Relaxed point defects in Li6HgSi3Te2S8 (C2)

Each is one defect in a periodic cell, named by the atoms that it adds and removes. Nearby atoms may have rearranged, and its site needn't be the most stable one. Unless it was free, the lattice is the bulk crystal's, which may come from another functional.

Li in place of one Te atom (Hg3Li19S24Si9Te5, charge +1), loosely relaxed in r2SCAN:
60
Lattice="6.1062 -8.6246 0.007 6.1062 8.6246 0.007 -0.0931 0 12.4026" pbc="T T T"
S 4.38 1.582 0.497
S 4.608 -4.363 0.63
Si 6.275 8.237 0.57
S 10.545 -1.427 0.766
Li 3.583 3.842 0.928
Li 2.845 -2.696 1.166
Li 8.887 0.284 1.295
Li 6.809 -5.186 1.924
Te 6.673 -1.392 1.87
Te 6.716 4.2 1.885
Li 4.504 0.28 2.514
Li 4.546 5.912 2.721
Li 3.863 -4.976 2.826
S 2.836 -1.36 3.139
S 8.829 -4.237 3.18
Si 1.026 -0.296 3.338
S 9.017 1.546 3.379
Si 7.279 -2.948 3.819
Si 7.296 2.643 3.867
S 5.569 -4.131 4.263
S 5.556 1.534 4.324
S 5.525 7.292 4.285
S 1.648 1.229 4.8
Li 3.557 2.839 4.888
Li 3.562 -2.812 4.973
Li 9.764 0 5.12
S 7.955 -1.704 5.397
S 7.938 4.044 5.365
Hg 6.052 -6.018 6.146
Hg 6.036 -0.181 6.258
Hg 6.102 5.628 6.292
S 4.124 -1.703 7.032
S 4.16 4.062 6.969
Li 2.299 0.073 7.139
S 10.31 1.2 7.238
Li 8.488 -2.924 7.488
Li 8.483 2.863 7.479
S 6.471 -4.214 8.052
S 6.487 1.58 8.097
S 6.582 7.378 8.136
Si 4.732 2.708 8.527
Si 4.746 -3.082 8.56
Si 10.95 -0.171 8.774
S 3.032 1.579 8.979
S 3.067 -4.169 9.154
S 9.242 -1.318 9.177
Li 7.52 0.246 9.848
Li 7.424 -5.538 9.871
Li 7.525 6.068 9.936
Te 5.401 -1.5 10.507
Te 5.436 4.235 10.501
Te 5.529 -7.356 10.841
Li 3.214 0.348 11.099
Li 9.492 -2.502 11.221
Li 9.539 3.096 11.151
S 7.765 -4.203 11.912
S 7.794 1.515 11.861
S 1.693 -1.353 12.012
Si 6.062 -3.073 12.394
Si 6.063 2.558 12.36

Li in place of one Te atom (Hg3Li19S24Si9Te5, charge +3), loosely relaxed in r2SCAN:
60
Lattice="6.1062 -8.6246 0.007 6.1062 8.6246 0.007 -0.0931 0 12.4026" pbc="T T T"
Si 6.018 -3.102 0.055
S 4.304 -4.182 0.584
S 10.444 -1.336 0.557
S 4.323 1.609 0.556
Li 3.624 3.923 0.911
Li 8.724 0.359 1.223
Li 2.587 -2.591 1.265
Te 6.652 -1.434 1.895
Te 6.69 4.21 1.87
Li 7.152 -5.182 2.08
Li 4.63 0.366 2.567
Li 4.8 6.054 2.627
Li 4.064 -5.099 2.721
S 9.07 -4.096 3.218
S 2.971 -1.281 3.309
S 9.027 1.552 3.283
Si 7.391 -2.952 3.821
Si 7.34 2.66 3.839
S 5.79 -4.333 4.191
Si 1.418 -0.426 4.304
S 5.617 1.574 4.36
S 5.675 7.367 4.399
Li 9.699 -0.042 4.935
Li 3.72 2.933 4.915
Li 3.825 -2.979 4.976
S 8.029 4.056 5.326
S 7.946 -1.683 5.406
S 1.887 1.258 5.385
Hg 6.025 -0.154 6.282
Hg 5.981 -5.936 6.369
Hg 6.177 5.371 6.431
S 4.153 -1.742 7.019
S 10.192 1.134 6.956
S 4.118 4.05 7.021
Li 8.448 -2.95 7.408
Li 8.46 2.836 7.424
Li 2.437 -0.036 7.488
S 6.468 1.614 8.109
S 6.501 7.329 8.069
S 6.491 -4.203 8.15
Si 10.808 -0.227 8.472
Si 4.734 -3.075 8.593
Si 4.715 2.71 8.578
S 3.053 -4.199 9.101
S 9.154 -1.343 9.054
S 3.031 1.599 9.105
Li 7.486 0.251 9.792
Li 7.494 5.989 9.847
Li 7.482 -5.512 9.945
Te 5.304 -7.26 10.424
Te 5.428 -1.525 10.52
Te 5.356 4.269 10.544
Li 9.161 -2.615 11.106
Li 3.376 0.375 11.108
Li 9.3 3.214 11.184
S 7.695 1.517 11.8
S 1.597 -1.197 11.897
Si 5.795 8.089 11.909
S 7.576 -4.369 12.091
Si 5.997 2.566 12.37

Li in place of one Te atom (Hg3Li19S24Si9Te5, charge -1), loosely relaxed in r2SCAN:
60
Lattice="6.1062 -8.6246 0.007 6.1062 8.6246 0.007 -0.0931 0 12.4026" pbc="T T T"
Si 6.107 -3.161 0.026
Si 6.116 8.607 0.182
S 10.512 -1.335 0.549
S 4.393 -4.233 0.569
S 4.399 1.618 0.589
Li 3.351 3.76 1.057
Li 2.728 -2.375 1.235
Li 8.861 0.26 1.196
Li 6.648 -6.795 1.896
Te 6.71 -1.508 1.875
Te 6.727 4.281 1.896
Li 4.639 0.256 2.56
Li 4.644 6.152 2.598
Li 4.004 -4.967 2.776
S 9.04 1.568 3.243
S 9.042 -4.187 3.306
S 2.959 -1.211 3.338
Si 1.269 0.111 3.707
Si 7.341 -3.067 3.813
Si 7.364 2.689 3.828
S 5.659 -4.249 4.319
S 5.631 1.576 4.315
S 5.685 7.423 4.283
Li 9.772 -0.06 4.91
Li 3.657 -2.819 4.986
Li 3.614 2.82 5.013
S 7.992 4.045 5.341
S 7.951 -1.713 5.356
S 1.995 1.13 5.57
Hg 5.963 5.658 6.045
Hg 6.06 -0.17 6.223
Hg 6.203 -6.078 6.304
S 10.212 1.162 6.94
S 4.163 4.044 7.039
S 4.156 -1.68 7.067
Li 8.472 -2.935 7.418
Li 8.501 2.859 7.424
Li 2.34 -0.078 7.583
S 6.476 -4.174 8.092
S 6.498 1.595 8.107
S 6.427 7.293 8.088
Si 10.816 -0.159 8.531
Si 4.745 -3.056 8.591
Si 4.755 2.715 8.598
S 9.11 -1.291 9.039
S 3.029 -4.127 9.107
S 3.095 1.592 9.186
Li 7.39 -5.56 9.855
Li 7.475 0.258 9.853
Li 7.458 6.111 9.923
Te 5.329 -7.271 10.422
Te 5.419 4.28 10.53
Te 5.41 -1.52 10.553
Li 9.391 -2.486 11.134
Li 9.455 3.155 11.109
Li 3.286 0.312 11.231
S 7.734 1.563 11.849
S 7.701 -4.272 11.881
S 1.588 -1.225 11.878
Si 6.04 2.64 12.406

Li in place of one Te atom (Hg3Li19S24Si9Te5, charge +2, atomic moments summing to 0.5 μB), loosely relaxed in r2SCAN:
60
Lattice="6.1062 -8.6246 0.007 6.1062 8.6246 0.007 -0.0931 0 12.4026" pbc="T T T"
Si 6.043 -3.091 0.019
S 4.374 -4.229 0.572
S 10.388 -1.47 0.63
S 4.317 1.703 0.566
Li 3.665 4.104 0.85
Li 2.643 -2.605 1.239
Li 8.82 0.308 1.204
Li 7.104 -5.175 1.935
Te 6.654 -1.433 1.88
Te 6.729 4.222 1.901
Li 4.612 0.375 2.529
Li 4.016 -5.074 2.724
Li 4.783 6.036 2.661
S 9.019 -4.146 3.192
S 2.979 -1.283 3.329
S 9.024 1.551 3.286
Si 7.371 -2.971 3.803
Si 7.339 2.658 3.847
S 5.745 -4.312 4.192
Si 1.416 -0.422 4.306
S 5.612 1.562 4.345
S 5.681 7.356 4.415
Li 9.708 -0.042 4.935
Li 3.703 2.913 4.911
Li 3.787 -2.972 4.999
S 7.952 -1.7 5.385
S 1.866 1.267 5.386
S 8.008 4.047 5.353
Hg 6.052 -0.155 6.274
Hg 5.917 -5.91 6.359
Hg 6.187 5.413 6.506
S 10.174 1.141 6.946
S 4.153 -1.716 7.019
S 4.129 4.032 7.018
Li 8.468 -2.946 7.411
Li 8.469 2.839 7.45
Li 2.425 -0.007 7.496
S 6.487 -4.173 8.136
S 6.477 1.598 8.122
S 6.509 7.366 8.084
Si 10.814 -0.161 8.528
Si 4.732 -3.05 8.596
Si 4.722 2.701 8.588
S 9.144 -1.321 9.026
S 3.041 -4.159 9.103
S 3.039 1.601 9.137
Li 7.498 0.253 9.826
Li 7.402 -5.558 9.921
Li 7.558 6.097 9.943
Te 5.315 -7.343 10.513
Te 5.4 -1.485 10.528
Te 5.401 4.269 10.513
Li 9.236 -2.552 11.108
Li 9.369 3.172 11.143
Li 3.268 0.389 11.191
Si 5.702 7.657 11.649
S 7.707 1.532 11.831
S 7.61 -4.323 12.009
S 1.635 -1.214 11.994
Si 6.017 2.606 12.38

Li in place of one Si atom (Hg3Li19S24Si8Te6, charge -3), loosely relaxed in r2SCAN:
60
Lattice="6.1062 -8.6246 0.007 6.1062 8.6246 0.007 -0.0931 0 12.4026" pbc="T T T"
Si 6.135 -3.037 0.018
Si 6.146 8.459 0.068
S 4.405 -4.158 0.46
S 4.439 1.647 0.526
S 10.536 -1.215 0.628
Li 8.664 0.28 1.232
Li 2.835 -2.506 1.26
Li 2.84 3.367 1.339
Te 6.699 -1.501 1.844
Te 6.764 -7.138 1.914
Te 6.845 4.284 1.859
Li 4.522 -5.467 2.513
Li 4.735 0.275 2.497
Li 4.688 5.98 2.554
S 2.955 -1.22 3.314
S 8.995 1.548 3.294
S 3.341 4.355 3.324
Si 7.324 2.682 3.834
Li 7.525 -3.194 3.935
Si 1.296 -0.076 3.868
S 5.413 -4.192 4.207
S 5.617 7.448 4.26
S 5.638 1.533 4.354
Li 3.644 2.807 4.926
Li 3.616 -2.931 4.974
Li 9.721 0.046 5.073
S 1.787 1.234 5.448
S 7.852 4.078 5.374
S 8.248 -1.65 5.569
Hg 5.682 -5.833 5.895
Hg 5.756 5.542 5.945
Hg 6.373 -0.316 6.175
S 4.155 -1.593 6.989
S 4.04 4.063 7.08
S 10.198 1.235 7.165
Li 2.338 0 7.458
Li 8.405 2.921 7.455
Li 8.404 -2.8 7.563
S 6.405 -4.14 8.058
S 6.444 1.639 8.105
S 6.416 7.327 8.05
Si 4.733 -2.957 8.52
Si 10.857 -0.149 8.649
Si 4.734 2.751 8.607
S 3.013 -4.053 9.065
S 3.043 1.64 9.162
S 9.196 -1.248 9.293
Li 7.443 -5.377 9.814
Li 7.429 0.301 9.844
Li 7.443 6.108 9.844
Te 5.451 -7.194 10.548
Te 5.389 -1.451 10.481
Te 5.403 4.335 10.536
Li 9.448 3.268 11.071
Li 3.356 0.355 11.181
Li 9.419 -2.518 11.316
S 7.732 -4.156 11.83
S 7.782 1.645 11.784
S 1.641 -1.258 11.872
Si 6.069 2.686 12.391

Li in place of one Si atom (Hg3Li19S24Si8Te6, charge -2, atomic moments summing to 0.6 μB), loosely relaxed in r2SCAN:
60
Lattice="6.1062 -8.6246 0.007 6.1062 8.6246 0.007 -0.0931 0 12.4026" pbc="T T T"
Si 6.09 -3.025 0.043
Si 6.101 8.457 0.055
S 4.336 -4.102 0.529
S 4.37 1.507 0.484
S 10.466 -1.19 0.596
Li 8.638 0.35 1.193
Li 2.764 3.223 1.19
Li 2.679 -2.491 1.28
Te 6.727 -7.162 1.916
Te 6.787 -1.534 1.878
Te 6.464 4.254 1.997
Li 4.575 -5.409 2.544
Li 4.774 0.222 2.506
Li 10.22 -2.13 2.774
S 3.664 4.241 3.101
S 8.998 1.628 3.237
S 2.975 -1.243 3.301
Li 7.666 -3.247 3.9
Si 1.336 -0.074 3.867
Si 7.299 2.645 3.892
S 5.579 -4.2 4.225
S 5.671 7.464 4.338
S 5.685 1.412 4.426
Li 3.698 -2.973 4.926
Li 3.767 2.775 4.949
Li 9.808 0.169 5.068
S 1.855 1.277 5.399
S 7.889 4.064 5.383
S 8.459 -1.674 5.459
Hg 5.701 -5.813 5.97
Hg 6.379 -0.64 6.043
Hg 5.903 5.603 6.115
S 4.204 -1.614 6.967
S 4.106 4.061 7.047
S 10.215 1.271 7.178
Li 2.38 0.03 7.404
Li 8.495 -2.807 7.508
Li 8.371 2.905 7.494
S 6.466 -4.107 8.061
S 6.437 1.582 8.09
S 6.457 7.378 8.093
Si 4.777 -2.96 8.54
Si 4.754 2.711 8.583
Si 10.86 -0.121 8.664
S 3.04 -4.035 9.063
S 3.033 1.631 9.114
S 9.184 -1.223 9.253
Li 7.459 -5.392 9.808
Li 7.439 0.354 9.88
Li 7.409 6.062 9.863
Te 5.391 -1.437 10.499
Te 5.334 4.311 10.545
Te 5.434 -7.16 10.561
Li 3.28 0.289 11.096
Li 9.429 3.333 11.104
Li 9.343 -2.515 11.279
S 7.662 -4.167 11.833
S 7.733 1.75 11.838
S 1.577 -1.288 11.871
Si 5.936 2.658 12.396

Hg in place of one S atom (Hg4Li18S23Si9Te6, charge +2), loosely relaxed in r2SCAN:
60
Lattice="6.1062 -8.6246 0.007 6.1062 8.6246 0.007 -0.0931 0 12.4026" pbc="T T T"
Si 6.083 -3.073 0.045
S 4.35 1.333 0.493
S 4.391 -4.175 0.581
S 10.462 -1.242 0.655
Li 2.56 2.789 0.834
Li 2.877 -2.428 1.166
Li 8.777 0.395 1.313
Te 6.667 -1.375 1.906
Te 6.619 -7.173 1.961
Te 6.256 4.161 2.023
Li 6.243 6.812 2.065
Li 4.632 -5.364 2.614
Li 4.536 0.259 2.639
Hg 3.542 4.905 2.977
S 2.81 -1.31 3.295
S 8.988 1.76 3.286
Si 7.393 -2.847 3.837
Si 1.212 -0.104 3.919
Si 7.275 2.713 3.967
S 5.857 -4.189 4.314
S 5.587 7.36 4.331
S 5.631 1.465 4.421
Li 3.709 -2.939 4.934
Li 9.753 0.102 4.909
Li 3.775 2.58 5.313
S 8.061 -1.608 5.413
S 1.84 1.217 5.443
S 7.906 4.113 5.429
Hg 6.065 5.652 6.317
Hg 6.08 -5.881 6.408
Hg 6.089 -0.209 6.414
S 4.146 -1.716 7.016
S 10.236 1.228 7.019
S 4.122 4.117 7.062
Li 8.472 -2.838 7.501
Li 2.372 -0.058 7.469
Li 8.458 2.882 7.483
S 6.499 -4.113 8.171
S 6.471 1.638 8.173
S 6.461 7.386 8.161
Si 4.724 -3.024 8.608
Si 10.821 -0.1 8.592
Si 4.702 2.735 8.605
S 3.024 -4.115 9.126
S 9.136 -1.196 9.144
S 3.008 1.615 9.088
Li 7.515 -5.401 9.937
Li 7.396 6.01 9.92
Li 7.467 0.355 9.96
Te 5.359 -7.13 10.508
Te 5.395 -1.475 10.531
Te 5.291 4.267 10.571
Li 3.219 0.21 11.042
Li 9.39 -2.425 11.199
Li 9.36 3.283 11.172
S 1.485 -1.286 11.928
S 7.766 -4.069 11.951
S 7.699 1.694 11.958
Si 12.009 -0.121 12.384
Si 5.863 2.559 12.379

Hg in place of one S atom (Hg4Li18S23Si9Te6, charge -2), loosely relaxed in r2SCAN:
60
Lattice="6.1062 -8.6246 0.007 6.1062 8.6246 0.007 -0.0931 0 12.4026" pbc="T T T"
Si 6.178 2.632 0.016
Si 6.214 -3.102 0.086
S 10.514 -1.315 0.466
S 4.585 -4.287 0.633
S 4.466 1.615 0.654
Li 2.862 -2.62 0.876
Li 8.881 0.333 1.235
Li 2.695 3.133 1.243
Te 6.787 -7.389 1.745
Te 6.923 4.331 1.736
Te 6.859 -1.495 1.931
Li 4.609 5.768 2.329
Li 4.768 0.209 2.607
Li 4.923 -5.45 2.694
S 3.052 -1.55 2.986
S 9.251 1.677 3.206
S 9.043 -4.319 3.294
Si 1.31 -0.504 3.525
Si 7.576 2.815 3.733
Si 7.472 -3.034 3.931
S 5.601 7.082 4.036
S 5.848 1.754 4.124
S 5.748 -4.112 4.442
Li 9.821 -0.06 4.879
Li 3.809 -2.813 4.981
Li 4.085 3.155 5.01
S 8.044 -1.628 5.337
Hg 1.75 1.042 5.345
S 8.114 4.127 5.345
Hg 6.106 5.564 6.066
Hg 4.403 0.715 6.258
Hg 6.667 -5.722 6.671
S 10.228 1.23 6.93
S 4.157 4.235 7.163
S 3.874 -1.862 7.269
Li 8.371 -2.724 7.399
Li 8.467 2.829 7.437
S 6.419 7.409 7.939
Li 2.413 -0.049 7.995
S 6.4 1.667 8.06
S 6.479 -3.92 8.418
Si 10.758 -0.098 8.437
Si 4.797 2.846 8.683
Si 4.588 -3.076 8.792
S 9.143 -1.242 9.117
S 3.03 -4.356 9.347
S 3.113 1.763 9.35
Li 7.454 5.974 9.639
Li 7.343 0.252 9.748
Li 7.429 -5.428 9.97
Te 5.392 -7.234 10.414
Te 5.448 4.353 10.61
Te 5.301 -1.474 10.687
Li 9.431 -2.523 11.097
Li 3.328 0.412 11.314
Li 9.476 3.063 11.348
S 1.63 -1.295 11.606
S 7.715 1.477 11.804
S 7.841 -4.131 11.892
Si 6.014 8.353 12.232

Hg in place of one S atom (Hg4Li18S23Si9Te6, charge +1, atomic moments summing to 0.5 μB), loosely relaxed in r2SCAN:
60
Lattice="6.1062 -8.6246 0.007 6.1062 8.6246 0.007 -0.0931 0 12.4026" pbc="T T T"
Si 6.098 -3.05 0.045
S 4.562 1.389 0.45
S 4.39 -4.113 0.582
S 10.495 -1.207 0.573
Li 2.66 2.699 0.596
Li 2.707 -2.487 1.291
Li 8.829 0.41 1.301
Te 6.675 -7.155 1.913
Te 6.709 -1.407 1.92
Te 6.711 4.249 1.918
Li 4.941 6.21 2.473
Li 4.598 -5.394 2.579
Li 4.61 0.347 2.589
Hg 2.932 4.048 2.998
S 2.925 -1.194 3.337
S 9.075 1.651 3.355
Si 7.177 -2.909 3.93
Si 1.246 -0.075 3.859
Si 7.38 2.742 3.889
S 5.683 1.557 4.346
S 5.488 -4.092 4.387
S 5.625 7.419 4.371
Li 3.548 -2.79 5.032
Li 9.721 0.025 5.003
Li 3.83 2.582 5.336
S 7.951 -1.643 5.446
S 1.809 1.302 5.402
S 7.952 4.108 5.431
Hg 5.971 -5.848 6.292
Hg 6.111 5.656 6.29
Hg 6.093 -0.11 6.368
S 4.133 -1.601 7.075
S 10.214 1.221 7.062
S 4.154 4.156 7.072
Li 8.466 -2.835 7.505
Li 2.353 0.068 7.474
Li 8.479 2.915 7.496
S 6.477 -4.093 8.111
S 6.507 7.41 8.143
S 6.486 1.684 8.18
Si 4.742 -2.969 8.605
Si 10.864 -0.099 8.614
Si 4.746 2.811 8.638
S 3.057 -4.084 9.13
S 3.045 1.7 9.133
S 9.196 -1.232 9.155
Li 7.469 -5.36 9.877
Li 7.518 0.328 9.897
Li 7.473 6.076 9.912
Te 5.433 -7.158 10.528
Te 5.451 -1.44 10.528
Te 5.408 4.315 10.594
Li 3.354 0.262 11.037
Li 9.43 -2.466 11.198
Li 9.47 3.287 11.163
S 7.759 -4.073 11.905
S 1.635 -1.231 11.893
S 7.851 1.646 11.853
Si 6.091 2.621 12.388
Si 6.019 8.46 12.404

Hg in place of one S atom (Hg4Li18S23Si9Te6, charge -1, atomic moments summing to 0.6 μB), loosely relaxed in r2SCAN:
60
Lattice="6.1062 -8.6246 0.007 6.1062 8.6246 0.007 -0.0931 0 12.4026" pbc="T T T"
Si 6.189 -3.101 0.046
Si 6.184 2.64 0.046
S 10.525 -1.314 0.483
S 4.505 -4.218 0.575
S 4.473 1.602 0.646
Li 2.822 -2.552 1.001
Li 8.869 0.325 1.246
Li 2.72 3.145 1.231
Te 6.752 -7.31 1.755
Te 6.897 4.342 1.791
Te 6.816 -1.504 1.92
Li 4.599 5.814 2.376
Li 4.827 -5.471 2.558
Li 4.74 0.226 2.609
S 2.96 -1.42 3.119
S 9.229 1.656 3.234
S 9.043 -4.319 3.307
Si 1.181 -0.381 3.583
Si 7.556 2.799 3.749
Si 7.453 -3.054 3.903
S 5.835 1.718 4.15
S 5.54 7.148 4.126
S 5.688 -4.165 4.319
Li 9.695 -0.105 4.879
Li 3.776 -2.828 4.968
Li 4.169 3.215 5.008
S 7.929 -1.667 5.355
Hg 2.042 1.054 5.44
S 8.107 4.112 5.359
Hg 6.164 5.591 6.127
Hg 6.192 -5.848 6.31
Hg 4.599 0.747 6.383
S 10.227 1.178 6.919
S 4 -1.856 7.19
S 4.188 4.25 7.173
Li 8.365 -2.783 7.396
Li 8.47 2.837 7.428
S 6.501 7.427 7.973
Li 2.555 -0.145 8.084
S 6.412 1.682 8.114
S 6.487 -4.113 8.241
Si 10.823 -0.122 8.475
Si 4.678 -3.128 8.701
Si 4.795 2.884 8.72
S 9.181 -1.256 9.091
S 3.059 -4.334 9.265
S 3.111 1.78 9.346
Li 7.488 5.963 9.705
Li 7.419 0.261 9.782
Li 7.424 -5.431 9.947
Te 5.398 -7.236 10.437
Te 5.388 -1.499 10.583
Te 5.459 4.364 10.645
Li 9.412 -2.516 11.112
Li 3.392 0.388 11.281
Li 9.458 3.101 11.288
S 1.662 -1.281 11.654
S 7.733 1.508 11.825
S 7.813 -4.15 11.879
Si 6.031 8.354 12.263

Hg in place of one Te atom (Hg4Li18S24Si9Te5, charge +2), loosely relaxed in r2SCAN:
60
Lattice="6.1062 -8.6246 0.007 6.1062 8.6246 0.007 -0.0931 0 12.4026" pbc="T T T"
Si 6.08 -3.116 0.011
S 4.363 -4.193 0.531
S 10.494 -1.183 0.629
S 4.348 1.599 0.58
Li 2.671 -2.592 1.246
Li 2.997 3.491 1.202
Li 8.705 0.412 1.276
Hg 6.767 -7.3 1.855
Te 6.699 -1.492 1.897
Te 6.703 4.282 1.887
Li 4.46 -5.273 2.595
Li 4.735 0.363 2.576
Li 4.708 6.032 2.61
S 2.954 -1.17 3.248
S 9.087 -4.119 3.336
S 9.082 1.636 3.31
Si 7.387 -3.009 3.844
Si 7.385 2.752 3.839
Si 1.363 -0.278 4.176
S 5.674 -4.191 4.297
S 5.676 1.627 4.358
S 5.66 7.406 4.354
Li 3.744 -2.858 4.957
Li 9.703 0 4.963
Li 3.725 2.909 4.973
S 7.971 -1.666 5.397
S 1.853 1.3 5.414
S 8.026 4.143 5.352
Hg 5.912 -5.829 6.289
Hg 6.093 -0.14 6.267
Hg 6.157 5.461 6.418
S 4.155 -1.652 7.02
S 10.206 1.191 7.008
S 4.129 4.098 7.045
Li 8.469 2.902 7.43
Li 8.463 -2.865 7.453
Li 2.427 0.018 7.485
S 6.482 -4.124 8.122
S 6.499 1.653 8.107
S 6.509 7.387 8.086
Si 10.837 -0.155 8.539
Si 4.739 -2.998 8.584
Si 4.754 2.755 8.591
S 3.05 -4.121 9.088
S 9.185 -1.269 9.128
S 3.068 1.639 9.109
Li 7.468 0.296 9.838
Li 7.517 -5.429 9.854
Li 7.492 6.045 9.857
Te 5.365 -7.166 10.452
Te 5.408 -1.469 10.527
Te 5.387 4.316 10.548
Li 3.386 0.404 11.115
Li 9.308 3.24 11.148
Li 9.325 -2.549 11.181
S 7.684 1.577 11.846
S 7.687 -4.223 11.896
S 1.638 -1.177 11.887
Si 5.901 8.307 12.106
Si 5.983 2.643 12.405

Hg in place of one Te atom (Hg4Li18S24Si9Te5, charge -2), loosely relaxed in r2SCAN:
60
Lattice="6.1062 -8.6246 0.007 6.1062 8.6246 0.007 -0.0931 0 12.4026" pbc="T T T"
Si 6.085 2.695 0.036
Si 6.016 8.404 0.113
S 10.374 -1.418 0.472
S 4.405 -4.144 0.576
S 4.339 1.694 0.629
Li 8.841 0.279 1.2
Li 2.73 -2.425 1.281
Li 2.655 3.419 1.292
Hg 6.992 -7.091 1.759
Te 6.72 -1.466 1.89
Te 6.768 4.309 1.911
Li 4.886 -5.42 2.528
Li 4.708 6.145 2.529
Li 4.696 0.338 2.55
S 9.19 1.616 3.203
S 3.032 -1.139 3.334
S 9.139 -4.033 3.369
Si 1.324 0.068 3.822
Si 7.513 2.733 3.815
Si 7.407 -2.981 3.859
S 5.755 1.608 4.283
S 5.744 7.437 4.256
S 5.689 -4.117 4.365
Li 3.62 -2.846 4.934
Li 9.838 -0.008 4.904
Li 3.67 2.824 4.942
S 7.981 -1.613 5.398
S 8.029 4.056 5.367
S 2 1.183 5.589
Hg 5.69 5.557 5.957
Hg 6.182 -5.954 6.229
Hg 6.029 -0.14 6.221
S 10.243 1.238 6.944
S 4.127 -1.679 7.048
S 3.985 3.917 7.115
Li 8.452 -2.895 7.435
Li 8.467 2.871 7.43
Li 2.294 -0.09 7.588
S 6.465 -4.131 8.136
S 6.442 1.591 8.134
S 6.375 7.317 8.072
Si 10.818 -0.107 8.532
Si 4.724 -3.018 8.603
Si 4.666 2.645 8.661
S 9.077 -1.205 9.009
S 3.033 -4.131 9.124
S 3.038 1.491 9.281
Li 7.418 6.077 9.839
Li 7.373 -5.562 9.896
Li 7.432 0.285 9.889
Te 5.305 -7.267 10.488
Te 5.377 4.273 10.511
Te 5.349 -1.446 10.555
Li 9.376 -2.502 11.013
Li 9.432 3.196 11.176
Li 3.201 0.294 11.357
S 7.734 -4.107 11.777
S 1.541 -1.357 11.85
S 7.686 1.599 11.871
Si 6.025 -3.096 12.396

Hg in place of one Te atom (Hg4Li18S24Si9Te5, charge +1, atomic moments summing to 0.5 μB), relaxed in r2SCAN:
60
Lattice="6.1062 -8.6246 0.007 6.1062 8.6246 0.007 -0.0931 0 12.4026" pbc="T T T"
Si 6.081 -3.106 0.015
Si 6.077 2.666 0.02
S 4.345 -4.151 0.542
S 10.459 -1.237 0.523
S 4.354 1.615 0.601
Li 8.745 0.362 1.238
Li 2.955 3.482 1.213
Li 2.677 -2.475 1.259
Hg 6.69 -7.629 1.929
Te 6.705 -1.477 1.895
Te 6.72 4.305 1.895
Li 4.489 -5.273 2.59
Li 4.714 0.338 2.584
Li 4.702 6.115 2.578
S 9.108 -4.093 3.337
S 2.983 -1.168 3.344
S 9.089 1.625 3.27
Si 7.389 -3.008 3.839
Si 7.404 2.751 3.829
Si 1.348 -0.116 4.103
S 5.687 -4.193 4.312
S 5.684 1.63 4.339
S 5.692 7.391 4.401
Li 9.731 -0.018 4.928
Li 3.728 -2.863 4.969
Li 3.702 2.896 4.979
S 7.968 -1.656 5.387
S 8.031 4.111 5.361
S 1.933 1.267 5.574
Hg 6.02 -5.884 6.288
Hg 6.081 -0.131 6.253
Hg 6.106 5.522 6.29
S 4.158 -1.65 7.032
S 10.209 1.2 6.953
S 4.143 4.085 7.048
Li 8.472 -2.875 7.431
Li 8.481 2.893 7.434
Li 2.409 -0.025 7.572
S 6.49 -4.117 8.117
S 6.503 1.642 8.115
S 6.471 7.365 8.093
Si 10.817 -0.139 8.506
Si 4.746 -2.998 8.586
Si 4.762 2.752 8.603
S 3.053 -4.114 9.092
S 9.149 -1.254 9.08
S 3.085 1.637 9.157
Li 7.486 -5.45 9.852
Li 7.47 0.299 9.856
Li 7.471 6.049 9.857
Te 5.335 -7.158 10.397
Te 5.407 -1.461 10.536
Te 5.392 4.316 10.547
Li 9.33 -2.544 11.131
Li 3.353 0.375 11.167
Li 9.333 3.244 11.153
S 1.602 -1.196 11.821
S 7.68 -4.215 11.882
S 7.683 1.595 11.857
Si 5.909 8.424 12.175

Hg in place of one Te atom (Hg4Li18S24Si9Te5, charge -1, atomic moments summing to 0.5 μB), loosely relaxed in r2SCAN:
60
Lattice="6.1062 -8.6246 0.007 6.1062 8.6246 0.007 -0.0931 0 12.4026" pbc="T T T"
Si 6.099 -3.107 0.02
Si 6.062 2.689 0.043
S 10.416 -1.304 0.456
S 4.368 -4.138 0.579
S 4.329 1.653 0.625
Li 8.806 0.322 1.201
Li 2.697 -2.4 1.274
Li 2.644 3.315 1.308
Hg 6.841 -7.372 1.84
Te 6.73 -1.47 1.9
Te 6.739 4.323 1.906
Li 4.766 -5.403 2.544
Li 4.696 6.16 2.51
Li 4.708 0.319 2.567
S 9.146 1.623 3.217
S 9.128 -4.072 3.338
S 3.037 -1.158 3.374
Si 7.467 2.744 3.815
Si 7.405 -3.006 3.85
Si 1.362 0.045 3.922
S 5.694 -4.158 4.35
S 5.727 1.613 4.298
S 5.74 7.433 4.294
Li 9.802 -0.019 4.889
Li 3.663 -2.87 4.955
Li 3.677 2.842 4.963
S 7.981 -1.636 5.386
S 8.018 4.074 5.366
S 2 1.194 5.639
Hg 5.848 5.574 6.03
Hg 6.045 -0.144 6.223
Hg 6.146 -5.948 6.256
S 10.226 1.211 6.922
S 4.141 -1.674 7.05
S 4.063 3.999 7.075
Li 8.458 -2.89 7.429
Li 8.473 2.874 7.428
Li 2.333 -0.088 7.621
S 6.481 -4.132 8.129
S 6.467 1.611 8.121
S 6.392 7.319 8.07
Si 10.807 -0.121 8.507
Si 4.738 -3.02 8.597
Si 4.709 2.695 8.627
S 9.092 -1.222 9.028
S 3.045 -4.132 9.115
S 3.064 1.559 9.237
Li 7.422 6.046 9.828
Li 7.423 -5.514 9.88
Li 7.439 0.294 9.874
Te 5.313 -7.211 10.413
Te 5.367 4.283 10.53
Te 5.382 -1.47 10.552
Li 9.349 -2.512 11.067
Li 9.387 3.216 11.181
Li 3.274 0.312 11.272
S 7.71 -4.163 11.844
S 1.561 -1.289 11.791
S 7.662 1.602 11.865
Si 5.939 8.47 12.346
